Relaxed structures from a DFT study of CH2CCCH2CHC adsorbed on Ir(211)

They can include metastable forms and reference structures, such as a clean host or a free molecule. Learned potentials proposed many of the starting structures, and made any amorphous part.

A slab (C6H5Ir72), relaxed in rev-vdW-DF2 with the first 36 atoms held:
83
Lattice="10.5678 0 0 -2.1136 10.3543 0 0 0 25" pbc="T T F"
Ir 9.511 0.863 6
Ir 7.397 2.589 6
Ir 5.284 4.314 6
Ir 3.17 6.04 6
Ir 1.057 7.766 6
Ir -1.057 9.492 6
Ir 3.523 0 6.788
Ir 1.409 1.726 6.788
Ir -0.705 3.451 6.788
Ir 7.75 5.177 6.788
Ir 5.636 6.903 6.788
Ir 3.523 8.629 6.788
Ir 5.988 0.863 7.575
Ir 3.875 2.589 7.575
Ir 1.761 4.314 7.575
Ir -0.352 6.04 7.575
Ir 8.102 7.766 7.575
Ir 5.988 9.492 7.575
Ir 0 0 8.363
Ir 8.454 1.726 8.363
Ir 6.341 3.451 8.363
Ir 4.227 5.177 8.363
Ir 2.114 6.903 8.363
Ir 0 8.629 8.363
Ir 2.466 0.863 9.151
Ir 0.352 2.589 9.151
Ir 8.806 4.314 9.151
Ir 6.693 6.04 9.151
Ir 4.579 7.766 9.151
Ir 2.466 9.492 9.151
Ir 7.045 0 9.938
Ir 4.932 1.726 9.938
Ir 2.818 3.451 9.938
Ir 0.705 5.177 9.938
Ir -1.409 6.903 9.938
Ir 7.045 8.629 9.938
Ir 9.495 0.844 10.721
Ir 7.378 2.571 10.709
Ir 5.266 4.309 10.705
Ir 3.156 6.028 10.709
Ir 1.039 7.751 10.725
Ir -1.065 9.478 10.722
Ir 1.393 1.706 11.457
Ir 9.821 3.4 11.465
Ir 7.722 5.134 11.488
Ir 5.629 6.88 11.489
Ir 3.502 8.606 11.46
Ir 1.407 10.345 11.451
Ir 5.998 0.857 12.244
Ir 3.88 2.591 12.246
Ir 1.755 4.325 12.243
Ir -0.347 6.047 12.252
Ir 8.11 7.773 12.258
Ir 5.997 9.499 12.255
Ir 10.564 0.009 13.13
Ir 4.21 5.175 13.102
Ir 2.113 6.913 13.143
Ir 0.002 8.649 13.14
Ir 6.331 3.463 13.177
Ir 8.459 1.774 13.288
Ir 2.435 0.848 13.787
Ir 0.365 2.585 13.787
Ir 4.545 7.753 13.778
Ir 2.451 9.473 13.792
Ir 8.887 4.346 13.875
Ir 6.605 6.036 13.887
Ir 4.86 1.659 14.491
Ir 2.764 3.388 14.49
Ir 0.772 5.125 14.515
Ir 9.124 6.895 14.521
Ir 6.979 8.595 14.502
Ir 4.896 10.239 14.579
C 7.566 1.895 15.156
C 6.455 2.841 15.162
C 8.058 5.409 15.356
C 6.837 5.226 16.027
C 7.973 0.99 16.186
H 9.03 0.729 16.281
C 6.239 3.85 16.276
H 5.155 3.985 16.432
H 6.509 6 16.73
H 7.392 0.961 17.116
H 6.658 3.453 17.223

A slab (C6H5Ir72), relaxed in rev-vdW-DF2 with the first 36 atoms held:
83
Lattice="10.5678 0 0 -2.1136 10.3543 0 0 0 25" pbc="T T F"
Ir 9.511 0.863 6
Ir 7.397 2.589 6
Ir 5.284 4.314 6
Ir 3.17 6.04 6
Ir 1.057 7.766 6
Ir -1.057 9.492 6
Ir 3.523 0 6.788
Ir 1.409 1.726 6.788
Ir -0.705 3.451 6.788
Ir 7.75 5.177 6.788
Ir 5.636 6.903 6.788
Ir 3.523 8.629 6.788
Ir 5.988 0.863 7.575
Ir 3.875 2.589 7.575
Ir 1.761 4.314 7.575
Ir -0.352 6.04 7.575
Ir 8.102 7.766 7.575
Ir 5.988 9.492 7.575
Ir 0 0 8.363
Ir 8.454 1.726 8.363
Ir 6.341 3.451 8.363
Ir 4.227 5.177 8.363
Ir 2.114 6.903 8.363
Ir 0 8.629 8.363
Ir 2.466 0.863 9.151
Ir 0.352 2.589 9.151
Ir 8.806 4.314 9.151
Ir 6.693 6.04 9.151
Ir 4.579 7.766 9.151
Ir 2.466 9.492 9.151
Ir 7.045 0 9.938
Ir 4.932 1.726 9.938
Ir 2.818 3.451 9.938
Ir 0.705 5.177 9.938
Ir -1.409 6.903 9.938
Ir 7.045 8.629 9.938
Ir 9.502 0.853 10.722
Ir 7.388 2.574 10.717
Ir 5.274 4.298 10.702
Ir 3.161 6.025 10.717
Ir 1.037 7.749 10.715
Ir -1.071 9.48 10.707
Ir 1.393 1.702 11.46
Ir 9.847 3.429 11.455
Ir 7.732 5.157 11.461
Ir 5.6 6.902 11.513
Ir 3.507 8.609 11.475
Ir 1.389 10.327 11.454
Ir 8.105 7.766 12.23
Ir 5.997 0.844 12.268
Ir 3.891 2.598 12.259
Ir 1.765 4.308 12.252
Ir -0.336 6.038 12.266
Ir 6 9.49 12.255
Ir 8.462 1.732 13.145
Ir 6.35 3.445 13.126
Ir 4.272 5.145 13.103
Ir -0.016 8.644 13.112
Ir 8.454 10.348 13.15
Ir 2.09 6.888 13.152
Ir 2.458 0.848 13.769
Ir 0.335 2.586 13.787
Ir 8.806 4.31 13.792
Ir 6.714 5.994 13.782
Ir 2.43 9.532 13.848
Ir 4.5 7.676 14.055
Ir 4.855 1.72 14.515
Ir 2.772 3.353 14.502
Ir 0.676 5.098 14.544
Ir 9.103 6.85 14.503
Ir 7.025 0.115 14.569
Ir 7.111 8.548 14.566
C 2.562 7.016 15.132
C 2.829 8.354 15.445
C 5.459 8.742 15.569
C 2.121 5.869 15.934
H 2.929 5.126 16.116
C 4.7 9.447 16.543
C 3.31 8.894 16.773
H 1.635 6.139 16.886
H 2.62 9.674 17.134
H 5.206 9.966 17.364
H 3.344 8.088 17.533

A slab (C6H5Ir72), relaxed in rev-vdW-DF2 with the first 36 atoms held:
83
Lattice="10.5678 0 0 -2.1136 10.3543 0 0 0 25" pbc="T T F"
Ir 9.511 0.863 6
Ir 7.397 2.589 6
Ir 5.284 4.314 6
Ir 3.17 6.04 6
Ir 1.057 7.766 6
Ir -1.057 9.492 6
Ir 3.523 0 6.788
Ir 1.409 1.726 6.788
Ir -0.705 3.451 6.788
Ir 7.75 5.177 6.788
Ir 5.636 6.903 6.788
Ir 3.523 8.629 6.788
Ir 5.988 0.863 7.575
Ir 3.875 2.589 7.575
Ir 1.761 4.314 7.575
Ir -0.352 6.04 7.575
Ir 8.102 7.766 7.575
Ir 5.988 9.492 7.575
Ir 0 0 8.363
Ir 8.454 1.726 8.363
Ir 6.341 3.451 8.363
Ir 4.227 5.177 8.363
Ir 2.114 6.903 8.363
Ir 0 8.629 8.363
Ir 2.466 0.863 9.151
Ir 0.352 2.589 9.151
Ir 8.806 4.314 9.151
Ir 6.693 6.04 9.151
Ir 4.579 7.766 9.151
Ir 2.466 9.492 9.151
Ir 7.045 0 9.938
Ir 4.932 1.726 9.938
Ir 2.818 3.451 9.938
Ir 0.705 5.177 9.938
Ir -1.409 6.903 9.938
Ir 7.045 8.629 9.938
Ir 9.494 0.844 10.714
Ir 7.383 2.572 10.72
Ir 5.272 4.299 10.72
Ir 3.157 6.023 10.717
Ir 1.048 7.756 10.718
Ir -1.068 9.47 10.721
Ir 1.386 1.703 11.449
Ir 9.834 3.437 11.473
Ir 7.735 5.153 11.506
Ir 5.621 6.882 11.462
Ir 3.515 8.61 11.451
Ir 1.393 10.336 11.454
Ir 1.755 4.323 12.248
Ir 5.999 0.864 12.259
Ir 3.88 2.596 12.255
Ir -0.34 6.066 12.278
Ir 8.114 7.76 12.275
Ir 6.004 9.476 12.268
Ir 8.467 1.705 13.133
Ir 6.329 3.443 13.14
Ir 4.23 5.191 13.14
Ir 2.118 6.923 13.13
Ir -0.003 8.619 13.148
Ir -2.095 10.35 13.13
Ir 2.47 0.857 13.776
Ir 0.37 2.543 13.761
Ir 8.782 4.217 13.826
Ir 4.551 7.772 13.769
Ir 2.453 9.49 13.78
Ir 6.62 6.02 13.854
Ir 4.874 1.666 14.503
Ir 2.773 3.384 14.504
Ir 4.849 10.314 14.5
Ir 0.819 5.098 14.575
Ir 6.971 8.742 14.589
Ir 9.103 6.854 14.669
C -0.858 5.138 15.546
C 7.297 6.173 15.774
C 8.728 4.244 16.072
C 7.631 7.495 16.086
H 9.03 3.281 16.497
H 6.616 4.29 16.575
C 7.505 4.939 16.626
C 7.345 8.7 16.758
H 8.155 9.392 16.999
H 6.456 8.759 17.392
H 7.673 5.215 17.685

A slab (C6H5Ir72), relaxed in rev-vdW-DF2 with the first 36 atoms held:
83
Lattice="10.5678 0 0 -2.1136 10.3543 0 0 0 25" pbc="T T F"
Ir 9.511 0.863 6
Ir 7.397 2.589 6
Ir 5.284 4.314 6
Ir 3.17 6.04 6
Ir 1.057 7.766 6
Ir -1.057 9.492 6
Ir 3.523 0 6.788
Ir 1.409 1.726 6.788
Ir -0.705 3.451 6.788
Ir 7.75 5.177 6.788
Ir 5.636 6.903 6.788
Ir 3.523 8.629 6.788
Ir 5.988 0.863 7.575
Ir 3.875 2.589 7.575
Ir 1.761 4.314 7.575
Ir -0.352 6.04 7.575
Ir 8.102 7.766 7.575
Ir 5.988 9.492 7.575
Ir 0 0 8.363
Ir 8.454 1.726 8.363
Ir 6.341 3.451 8.363
Ir 4.227 5.177 8.363
Ir 2.114 6.903 8.363
Ir 0 8.629 8.363
Ir 2.466 0.863 9.151
Ir 0.352 2.589 9.151
Ir 8.806 4.314 9.151
Ir 6.693 6.04 9.151
Ir 4.579 7.766 9.151
Ir 2.466 9.492 9.151
Ir 7.045 0 9.938
Ir 4.932 1.726 9.938
Ir 2.818 3.451 9.938
Ir 0.705 5.177 9.938
Ir -1.409 6.903 9.938
Ir 7.045 8.629 9.938
Ir 9.506 0.848 10.728
Ir 7.388 2.572 10.72
Ir 5.268 4.297 10.715
Ir 3.163 6.03 10.702
Ir 1.041 7.747 10.717
Ir -1.073 9.475 10.718
Ir 1.388 10.334 11.449
Ir 1.386 1.7 11.473
Ir 9.848 3.418 11.475
Ir 7.724 5.152 11.46
Ir 5.615 6.877 11.458
Ir 3.505 8.603 11.46
Ir 5.993 0.872 12.244
Ir 6.003 9.492 12.231
Ir 3.895 2.585 12.267
Ir 1.78 4.317 12.252
Ir -0.354 6.047 12.253
Ir 8.096 7.788 12.267
Ir 6.352 3.435 13.123
Ir 4.228 5.165 13.137
Ir 2.111 6.899 13.144
Ir -0.032 8.64 13.135
Ir 8.477 1.718 13.249
Ir 10.562 0.012 13.291
Ir 2.507 0.847 13.789
Ir 0.405 2.653 13.841
Ir 8.79 4.348 13.784
Ir 6.673 6.008 13.787
Ir 4.541 7.703 13.764
Ir 2.387 9.439 13.756
Ir 2.836 3.399 14.51
Ir 0.661 5.175 14.503
Ir 9.086 6.849 14.504
Ir 4.808 10.229 14.501
Ir 4.917 1.648 14.607
Ir 6.948 8.523 14.57
C 9.527 0.836 14.959
C -0.229 1.853 15.665
C 6.522 10.271 15.657
C 6.253 1.106 15.976
H 0.598 1.431 16.258
H 9.743 2.562 16.261
C 8.247 0.201 17.109
C 6.992 1.077 17.103
H 5.905 9.603 17.623
H 9.066 0.679 17.674
H 6.711 1.609 18.019

A slab (C6H5Ir72), relaxed in rev-vdW-DF2 with the first 36 atoms held:
83
Lattice="10.5678 0 0 -2.1136 10.3543 0 0 0 25" pbc="T T F"
Ir 9.511 0.863 6
Ir 7.397 2.589 6
Ir 5.284 4.314 6
Ir 3.17 6.04 6
Ir 1.057 7.766 6
Ir -1.057 9.492 6
Ir 3.523 0 6.788
Ir 1.409 1.726 6.788
Ir -0.705 3.451 6.788
Ir 7.75 5.177 6.788
Ir 5.636 6.903 6.788
Ir 3.523 8.629 6.788
Ir 5.988 0.863 7.575
Ir 3.875 2.589 7.575
Ir 1.761 4.314 7.575
Ir -0.352 6.04 7.575
Ir 8.102 7.766 7.575
Ir 5.988 9.492 7.575
Ir 0 0 8.363
Ir 8.454 1.726 8.363
Ir 6.341 3.451 8.363
Ir 4.227 5.177 8.363
Ir 2.114 6.903 8.363
Ir 0 8.629 8.363
Ir 2.466 0.863 9.151
Ir 0.352 2.589 9.151
Ir 8.806 4.314 9.151
Ir 6.693 6.04 9.151
Ir 4.579 7.766 9.151
Ir 2.466 9.492 9.151
Ir 7.045 0 9.938
Ir 4.932 1.726 9.938
Ir 2.818 3.451 9.938
Ir 0.705 5.177 9.938
Ir -1.409 6.903 9.938
Ir 7.045 8.629 9.938
Ir 9.499 0.843 10.715
Ir 7.382 2.576 10.699
Ir 5.275 4.298 10.716
Ir 3.161 6.024 10.726
Ir 1.045 7.747 10.71
Ir -1.069 9.469 10.718
Ir 1.395 1.706 11.468
Ir 9.856 3.428 11.482
Ir 7.74 5.155 11.464
Ir 5.621 6.877 11.459
Ir 3.501 8.609 11.463
Ir 1.383 10.331 11.461
Ir 5.991 0.882 12.257
Ir 3.86 2.597 12.27
Ir 1.748 4.313 12.265
Ir -0.333 6.043 12.269
Ir 8.108 7.773 12.272
Ir 5.987 9.494 12.257
Ir 8.415 1.763 13.087
Ir 6.34 3.459 13.129
Ir 4.241 5.191 13.133
Ir 2.111 6.909 13.132
Ir 0.023 8.618 13.125
Ir 8.457 10.318 13.17
Ir 8.788 4.312 13.783
Ir 6.693 6.032 13.793
Ir 4.588 7.753 13.786
Ir 2.454 9.489 13.773
Ir 2.5 0.872 13.87
Ir 0.302 2.507 13.882
Ir 4.943 1.655 14.514
Ir 9.117 6.829 14.515
Ir 4.847 10.29 14.498
Ir 2.942 3.458 14.576
Ir 0.633 5.164 14.614
Ir 6.986 8.591 14.55
C 0.033 0.545 15.12
C 1.21 1.231 15.437
C 1.57 4.231 15.918
C 7.48 10.18 15.915
H 8.691 0.443 16.125
C 2.22 3.209 16.634
C 1.586 1.823 16.777
H 7.873 9.767 16.859
H 2.315 1.156 17.267
H 0.694 1.88 17.43
H 2.897 3.509 17.443
